Sc2AsPO6 (R3m)

This crystal was built from ScAsO3 (R3m; itself a constructed crystal) by replacing 50% of the As by P in an ordered pattern.

We optimised the atoms and lattice with plane-wave HSE06 in VASP, keeping the symmetry. For comparison we relaxed it with r2SCAN (VASP), the machine-learned potential SevenNet-0 and rSCAN (GPAW).

Computing times, on virtual CPUs of a shared AMD EPYC server
Method | k-points | One run
HSE06 (VASP) | 2×2×2 | not given
r2SCAN (VASP) | 5×5×5 | not given
rSCAN (GPAW) | 5×5×5 | 27 min on 8 CPUs
DD-r2SCANH (VASP) | 3×3×3 | not given
SevenNet-0 | n/a | under 1 s on 1 CPU
One run is the wall time to compute the 10-atom cell from scratch, at fixed geometry with those k-points, plus any analysis of its bands, orbitals and charges, which differs between methods. One run of DD-r2SCANH (VASP) leaves out the run for its permittivity. Semilocal runs correct the energies, forces and stresses of HSE06 (VASP) for a coarse k-mesh, and a single run's time leaves them out.

The formation energy's elemental references include orthorhombic P. The HSE06 k-mesh is coarse, which can put its gap about 0.1 eV off.

The crystal is trigonal (R3m). Its primitive cell in extended XYZ format, in Å:
10
Lattice="-5.6939 0 0 2.8469 -4.931 0 2.8469 -1.6437 5.1504" pbc="T T T"
O 1.632 -4.23 1.773
O -1.259 -2.56 4.303
O 0 -1.402 1.773
O 0 -4.742 4.303
O -1.632 -4.23 1.773
O 1.259 -2.56 4.303
Sc -2.847 -1.644 5.103
Sc 0 -3.287 2.609
P 2.847 -4.931 2.628
As -2.847 -1.644 0.206

As has 3 O at 1.80 Å.

Band gap (eV): HSE06 gives 4.97, r2SCAN gives 3.91, rSCAN gives 3.94
Formation energy (eV/atom): HSE06 gives −2.614, r2SCAN gives −2.677, SevenNet-0 gives −2.466, rSCAN gives −2.635
Volume per atom (Å³): HSE06 gives 14.46, r2SCAN gives 14.45, SevenNet-0 gives 14.76, rSCAN gives 14.30
Bulk modulus (GPa): HSE06 gives 95, r2SCAN gives 94, SevenNet-0 gives 67
Harmonic-mean hole mass (m_e): r2SCAN gives 4.73
Shear modulus (GPa): HSE06 gives 30, r2SCAN gives 30, SevenNet-0 gives 24

In HSE06 the conduction edge is mainly Sc d and As p.

At 0 K, PBEsol in the program VASP finds no imaginary vibration at the zone centre. Its HSE06 energy of mixing from ScAsO3 and ScPO3 in the R3m structure is +5 meV/atom.